Relaxed structures from a DFT study of the etch step (*Si)2SiF2 + F(g) → (*Si)SiF3 + *Si• (F• breaking the Si-Si back bond; once the site has reacted with 1 HF) on Si(100)-(2×1), with one H on each dimer atom

They can include metastable forms and reference structures, such as a clean host or a free molecule. Learned potentials proposed many of the starting structures, and made any amorphous part.

A slab (F3H24Si56, net moment 1 μB), relaxed in r2SCAN+rVV10 with the first 32 atoms held:
83
Lattice="10.8715 0 0 0 10.8715 0 0 0 25" pbc="T T F"
H 0.806 0.806 6.005
H 6.239 0.804 6
H 1.912 1.912 6.005
H 7.35 1.914 6
H 3.524 3.524 6.005
H 8.957 3.522 6
H 4.63 4.63 6.005
H 10.068 4.632 6
H 0.804 6.239 6
H 6.242 6.242 6.005
H 7.348 7.348 6.005
H 1.914 7.35 6
H 3.522 8.957 6
H 8.959 8.959 6.005
H 4.632 10.068 6
H 10.066 10.066 6.005
Si 0 0 6.928
Si 5.436 0 6.928
Si 2.718 2.718 6.928
Si 8.154 2.718 6.928
Si 0 5.436 6.928
Si 5.436 5.436 6.928
Si 2.718 8.154 6.928
Si 8.154 8.154 6.928
Si 4.077 1.359 8.287
Si 9.513 1.359 8.287
Si 1.359 4.077 8.287
Si 6.795 4.077 8.287
Si 4.077 6.795 8.287
Si 9.513 6.795 8.287
Si 1.359 9.513 8.287
Si 6.795 9.513 8.287
Si 8.131 0.028 9.636
Si 5.46 2.689 9.648
Si 10.866 2.735 9.645
Si 8.168 5.416 9.646
Si 2.694 5.458 9.642
Si 0.025 8.122 9.644
Si 5.417 8.157 9.641
Si 2.736 10.87 9.645
Si 4.062 4.075 10.926
Si 9.51 9.513 10.901
Si 1.373 1.387 10.973
Si 6.767 6.764 10.951
Si 4.077 9.517 11.039
Si 6.808 1.365 11.087
Si 9.524 4.075 11.053
Si 1.363 6.783 11.088
Si 8.123 8.177 12.208
Si 0.005 10.856 12.229
Si 2.771 2.727 12.296
Si 5.416 5.37 12.29
Si 2.723 8.178 12.438
Si 5.43 10.854 12.441
Si 8.198 2.732 12.466
Si 10.838 5.439 12.469
Si 9.611 1.275 13.713
Si 4.046 1.406 13.742
Si 4.154 6.764 13.679
Si 9.397 6.904 13.68
Si 6.862 9.452 13.712
Si 1.283 9.565 13.714
Si 6.773 4.124 13.756
Si 0.866 4.374 14.411
Si 2.261 0.45 14.931
Si 7.649 5.969 14.946
Si 5.938 7.662 14.931
Si 10.352 8.652 14.93
Si 8.669 10.362 14.921
Si 0.539 2.101 15.003
Si 5.623 2.543 15.064
Si 2.721 5.648 15.151
H 6.645 1.505 15.389
F 10.645 4.933 15.516
F 2.03 6.843 15.969
H 2.624 0.063 16.325
F 3.555 4.847 16.255
H 8.031 5.636 16.346
H 5.531 8.042 16.315
H 10.684 8.277 16.33
H 8.306 10.728 16.32
H 0.105 2.238 16.427
H 5.093 3.046 16.35

A slab (F3H24Si56), relaxed in r2SCAN+rVV10 with the first 32 atoms held:
83
Lattice="10.8715 0 0 0 10.8715 0 0 0 25" pbc="T T F"
H 0.806 0.806 6.005
H 6.239 0.804 6
H 1.912 1.912 6.005
H 7.35 1.914 6
H 3.524 3.524 6.005
H 8.957 3.522 6
H 4.63 4.63 6.005
H 10.068 4.632 6
H 0.804 6.239 6
H 6.242 6.242 6.005
H 7.348 7.348 6.005
H 1.914 7.35 6
H 3.522 8.957 6
H 8.959 8.959 6.005
H 4.632 10.068 6
H 10.066 10.066 6.005
Si 0 0 6.928
Si 5.436 0 6.928
Si 2.718 2.718 6.928
Si 8.154 2.718 6.928
Si 0 5.436 6.928
Si 5.436 5.436 6.928
Si 2.718 8.154 6.928
Si 8.154 8.154 6.928
Si 4.077 1.359 8.287
Si 9.513 1.359 8.287
Si 1.359 4.077 8.287
Si 6.795 4.077 8.287
Si 4.077 6.795 8.287
Si 9.513 6.795 8.287
Si 1.359 9.513 8.287
Si 6.795 9.513 8.287
Si 2.732 -0.001 9.64
Si 5.461 2.692 9.64
Si 10.864 2.739 9.646
Si 8.163 5.417 9.634
Si 2.68 5.468 9.642
Si 0.014 8.14 9.633
Si 8.123 0.021 9.654
Si 5.428 8.159 9.651
Si 4.066 4.077 10.901
Si 9.514 9.493 10.946
Si 1.384 1.39 10.964
Si 9.505 4.083 11.046
Si 6.804 6.76 10.978
Si 4.075 9.516 11.036
Si 6.799 1.369 11.093
Si 1.334 6.812 11.075
Si 10.866 0.019 12.236
Si 2.758 2.769 12.296
Si 5.394 5.388 12.269
Si 8.166 8.129 12.273
Si 10.796 5.477 12.443
Si 2.692 8.205 12.431
Si 5.425 10.847 12.439
Si 8.174 2.751 12.471
Si 9.585 1.301 13.725
Si 4.018 1.391 13.739
Si 1.366 4.043 13.717
Si 6.717 4.133 13.745
Si 4.132 6.792 13.651
Si 6.879 9.437 13.716
Si 1.258 9.596 13.72
Si 9.651 6.545 14.3
Si 2.192 0.505 14.945
Si 5.867 7.706 14.932
Si 8.661 10.372 14.933
Si 0.5 2.226 14.954
Si 2.68 5.54 14.975
Si 7.483 5.963 15.024
Si 10.368 8.694 15.005
Si 5.59 2.538 15.052
H 6.633 1.517 15.368
F 10.339 5.54 15.428
F 1.823 6.657 15.734
F 3.426 4.763 16.154
H 2.562 0.121 16.339
H 0.124 2.594 16.348
H 5.077 3.043 16.345
H 5.434 8.106 16.302
H 8.278 10.745 16.325
H 7.658 5.543 16.446
H 10.801 8.571 16.428

A slab (F3H24Si56, net moment 1 μB), relaxed in r2SCAN+rVV10 with the first 32 atoms held:
83
Lattice="10.8715 0 0 0 10.8715 0 0 0 25" pbc="T T F"
H 0.806 0.806 6.005
H 6.239 0.804 6
H 1.912 1.912 6.005
H 7.35 1.914 6
H 3.524 3.524 6.005
H 8.957 3.522 6
H 4.63 4.63 6.005
H 10.068 4.632 6
H 0.804 6.239 6
H 6.242 6.242 6.005
H 7.348 7.348 6.005
H 1.914 7.35 6
H 3.522 8.957 6
H 8.959 8.959 6.005
H 4.632 10.068 6
H 10.066 10.066 6.005
Si 0 0 6.928
Si 5.436 0 6.928
Si 2.718 2.718 6.928
Si 8.154 2.718 6.928
Si 0 5.436 6.928
Si 5.436 5.436 6.928
Si 2.718 8.154 6.928
Si 8.154 8.154 6.928
Si 4.077 1.359 8.287
Si 9.513 1.359 8.287
Si 1.359 4.077 8.287
Si 6.795 4.077 8.287
Si 4.077 6.795 8.287
Si 9.513 6.795 8.287
Si 1.359 9.513 8.287
Si 6.795 9.513 8.287
Si 5.462 2.692 9.64
Si 10.867 2.738 9.648
Si 8.17 5.411 9.636
Si 2.68 5.466 9.645
Si 0.018 8.133 9.635
Si 2.733 10.87 9.64
Si 8.127 0.021 9.65
Si 5.429 8.155 9.65
Si 4.067 4.074 10.899
Si 9.525 9.508 10.93
Si 1.39 1.391 10.964
Si 6.796 6.748 10.966
Si 4.076 9.514 11.032
Si 6.796 1.365 11.089
Si 9.51 4.08 11.051
Si 1.332 6.804 11.083
Si 0.006 0.017 12.236
Si 8.125 8.177 12.231
Si 2.766 2.765 12.302
Si 5.398 5.378 12.267
Si 2.7 8.198 12.428
Si 5.417 10.851 12.441
Si 8.178 2.739 12.466
Si 10.809 5.456 12.464
Si 4.14 6.785 13.648
Si 9.592 1.294 13.723
Si 4.02 1.387 13.738
Si 1.379 4.032 13.719
Si 6.722 4.119 13.74
Si 6.864 9.454 13.716
Si 1.267 9.588 13.717
Si 9.7 6.494 14.342
Si 2.199 0.496 14.946
Si 5.883 7.699 14.92
Si 8.664 10.36 14.922
Si 0.507 2.217 14.956
Si 2.693 5.53 14.974
Si 7.5 5.955 14.999
Si 10.373 8.679 14.988
Si 5.596 2.527 15.052
H 6.639 1.505 15.363
F 10.365 5.521 15.496
F 1.838 6.651 15.731
F 3.443 4.757 16.154
H 2.57 0.112 16.339
H 0.129 2.584 16.349
H 5.089 3.033 16.347
H 5.463 8.084 16.298
H 8.291 10.722 16.32
H 7.677 5.554 16.427
H 10.787 8.555 16.416

A slab (F3H24Si56), relaxed in r2SCAN+rVV10 with the first 32 atoms held:
83
Lattice="10.8715 0 0 0 10.8715 0 0 0 25" pbc="T T F"
H 0.806 0.806 6.005
H 6.239 0.804 6
H 1.912 1.912 6.005
H 7.35 1.914 6
H 3.524 3.524 6.005
H 8.957 3.522 6
H 4.63 4.63 6.005
H 10.068 4.632 6
H 0.804 6.239 6
H 6.242 6.242 6.005
H 7.348 7.348 6.005
H 1.914 7.35 6
H 3.522 8.957 6
H 8.959 8.959 6.005
H 4.632 10.068 6
H 10.066 10.066 6.005
Si 0 0 6.928
Si 5.436 0 6.928
Si 2.718 2.718 6.928
Si 8.154 2.718 6.928
Si 0 5.436 6.928
Si 5.436 5.436 6.928
Si 2.718 8.154 6.928
Si 8.154 8.154 6.928
Si 4.077 1.359 8.287
Si 9.513 1.359 8.287
Si 1.359 4.077 8.287
Si 6.795 4.077 8.287
Si 4.077 6.795 8.287
Si 9.513 6.795 8.287
Si 1.359 9.513 8.287
Si 6.795 9.513 8.287
Si 8.129 0.021 9.642
Si -0.001 2.735 9.649
Si 5.458 2.687 9.642
Si 8.172 5.413 9.632
Si 2.69 5.46 9.645
Si 0.022 8.128 9.64
Si 5.414 8.162 9.646
Si 2.729 0.007 9.658
Si 4.087 4.085 10.91
Si 6.793 6.777 10.931
Si 9.515 9.512 10.911
Si 1.393 1.414 10.994
Si 9.509 4.07 11.042
Si 6.788 1.348 11.082
Si 1.35 6.792 11.083
Si 4.064 9.503 11.052
Si 8.147 8.152 12.23
Si 0.011 10.865 12.228
Si 2.796 2.794 12.344
Si 5.431 5.396 12.263
Si 8.173 2.719 12.447
Si 10.818 5.441 12.457
Si 2.718 8.15 12.474
Si 5.414 10.836 12.46
Si 9.56 1.252 13.692
Si 6.76 4.12 13.722
Si 4.174 6.74 13.662
Si 9.413 6.875 13.732
Si 6.841 9.41 13.714
Si 1.275 9.572 13.724
Si 4.039 1.393 13.76
Si 1.352 4.037 13.75
Si 2.205 0.485 14.943
Si 0.469 2.152 14.921
Si 10.344 8.668 14.948
Si 8.632 10.349 14.93
Si 7.641 5.928 14.958
Si 5.916 7.607 14.954
Si 5.476 2.7 15.077
Si 1.713 5.293 15.687
F 2.023 6.855 15.663
H 6.413 1.787 15.794
H 4.721 3.475 16.093
H 2.553 0.119 16.347
H 0.102 2.521 16.318
H 8.029 5.555 16.348
H 5.544 8.028 16.335
H 8.266 10.743 16.321
F 0.275 5.266 16.369
H 10.687 8.318 16.353
F 2.708 4.663 16.74

A slab (F3H24Si56, net moment 1 μB), relaxed in r2SCAN+rVV10 with the first 32 atoms held:
83
Lattice="10.8715 0 0 0 10.8715 0 0 0 25" pbc="T T F"
H 0.806 0.806 6.005
H 6.239 0.804 6
H 1.912 1.912 6.005
H 7.35 1.914 6
H 3.524 3.524 6.005
H 8.957 3.522 6
H 4.63 4.63 6.005
H 10.068 4.632 6
H 0.804 6.239 6
H 6.242 6.242 6.005
H 7.348 7.348 6.005
H 1.914 7.35 6
H 3.522 8.957 6
H 8.959 8.959 6.005
H 4.632 10.068 6
H 10.066 10.066 6.005
Si 0 0 6.928
Si 5.436 0 6.928
Si 2.718 2.718 6.928
Si 8.154 2.718 6.928
Si 0 5.436 6.928
Si 5.436 5.436 6.928
Si 2.718 8.154 6.928
Si 8.154 8.154 6.928
Si 4.077 1.359 8.287
Si 9.513 1.359 8.287
Si 1.359 4.077 8.287
Si 6.795 4.077 8.287
Si 4.077 6.795 8.287
Si 9.513 6.795 8.287
Si 1.359 9.513 8.287
Si 6.795 9.513 8.287
Si 8.13 0.021 9.64
Si 5.458 2.686 9.642
Si 10.87 2.735 9.649
Si 8.17 5.416 9.631
Si 2.691 5.459 9.644
Si 0.022 8.126 9.64
Si 5.414 8.164 9.644
Si 2.729 0.009 9.657
Si 4.083 4.08 10.911
Si 6.793 6.778 10.931
Si 9.516 9.511 10.909
Si 1.392 1.414 10.994
Si 9.506 4.069 11.04
Si 6.788 1.347 11.082
Si 1.348 6.786 11.084
Si 4.064 9.508 11.051
Si 8.148 8.154 12.229
Si 0.01 10.863 12.226
Si 2.791 2.792 12.348
Si 5.439 5.387 12.253
Si 8.174 2.714 12.446
Si 10.815 5.435 12.456
Si 2.709 8.161 12.46
Si 5.418 10.838 12.461
Si 4.203 6.775 13.63
Si 9.557 1.243 13.693
Si 6.765 4.119 13.721
Si 9.416 6.875 13.727
Si 6.849 9.415 13.72
Si 1.276 9.574 13.724
Si 4.039 1.393 13.76
Si 1.331 4.018 13.756
Si 2.206 0.485 14.943
Si 0.459 2.141 14.92
Si 10.349 8.663 14.946
Si 8.635 10.347 14.93
Si 7.646 5.929 14.953
Si 5.932 7.621 14.951
Si 5.456 2.722 15.077
Si 1.655 5.237 15.714
F 2.096 6.765 15.691
H 6.374 1.83 15.843
H 4.676 3.528 16.051
H 2.551 0.116 16.347
H 0.091 2.51 16.317
F 0.196 5.306 16.343
H 8.028 5.558 16.345
H 5.535 8.016 16.333
H 10.702 8.307 16.347
H 8.271 10.741 16.322
F 2.57 4.54 16.798

A slab (F3H24Si56, net moment 1 μB), relaxed in r2SCAN+rVV10 with the first 32 atoms held:
83
Lattice="10.8715 0 0 0 10.8715 0 0 0 25" pbc="T T F"
H 0.806 0.806 6.006
H 6.239 0.804 6
H 1.912 1.912 6.006
H 7.35 1.914 6
H 3.524 3.524 6.006
H 8.957 3.522 6
H 4.63 4.63 6.006
H 10.068 4.632 6
H 0.804 6.239 6
H 6.242 6.242 6.006
H 7.348 7.348 6.006
H 1.914 7.35 6
H 3.522 8.957 6
H 8.959 8.959 6.006
H 4.632 10.068 6
H 10.066 10.066 6.006
Si 0 0 6.928
Si 5.436 0 6.928
Si 2.718 2.718 6.928
Si 8.154 2.718 6.928
Si 0 5.436 6.928
Si 5.436 5.436 6.928
Si 2.718 8.154 6.928
Si 8.154 8.154 6.928
Si 4.077 1.359 8.287
Si 9.513 1.359 8.287
Si 1.359 4.077 8.287
Si 6.795 4.077 8.287
Si 4.077 6.795 8.287
Si 9.513 6.795 8.287
Si 1.359 9.513 8.287
Si 6.795 9.513 8.287
Si 8.13 0.022 9.641
Si 5.458 2.687 9.643
Si 10.87 2.735 9.649
Si 8.17 5.416 9.631
Si 2.691 5.459 9.645
Si 0.023 8.126 9.641
Si 5.415 8.163 9.645
Si 2.73 0.009 9.657
Si 4.084 4.081 10.912
Si 6.793 6.777 10.932
Si 9.516 9.511 10.91
Si 1.392 1.414 10.995
Si 9.506 4.07 11.04
Si 6.788 1.347 11.083
Si 1.349 6.787 11.085
Si 4.063 9.507 11.051
Si 8.147 8.155 12.23
Si 0.011 10.864 12.227
Si 2.79 2.794 12.349
Si 5.438 5.388 12.255
Si 8.174 2.716 12.447
Si 10.815 5.436 12.457
Si 2.711 8.159 12.462
Si 5.416 10.837 12.46
Si 4.197 6.766 13.637
Si 9.558 1.245 13.693
Si 6.763 4.119 13.722
Si 9.415 6.875 13.729
Si 6.846 9.415 13.721
Si 1.275 9.573 13.723
Si 4.039 1.393 13.76
Si 1.331 4.02 13.759
Si 2.205 0.484 14.943
Si 0.46 2.143 14.922
Si 10.346 8.666 14.945
Si 8.632 10.349 14.929
Si 7.644 5.93 14.955
Si 5.929 7.62 14.951
Si 5.466 2.71 15.077
Si 1.673 5.259 15.702
F 2.052 6.804 15.654
H 6.394 1.806 15.818
H 4.7 3.5 16.074
H 2.551 0.116 16.346
H 0.092 2.508 16.32
H 8.029 5.558 16.346
H 5.534 8.016 16.333
H 10.695 8.314 16.349
H 8.271 10.743 16.321
F 0.229 5.284 16.369
F 2.64 4.609 16.769
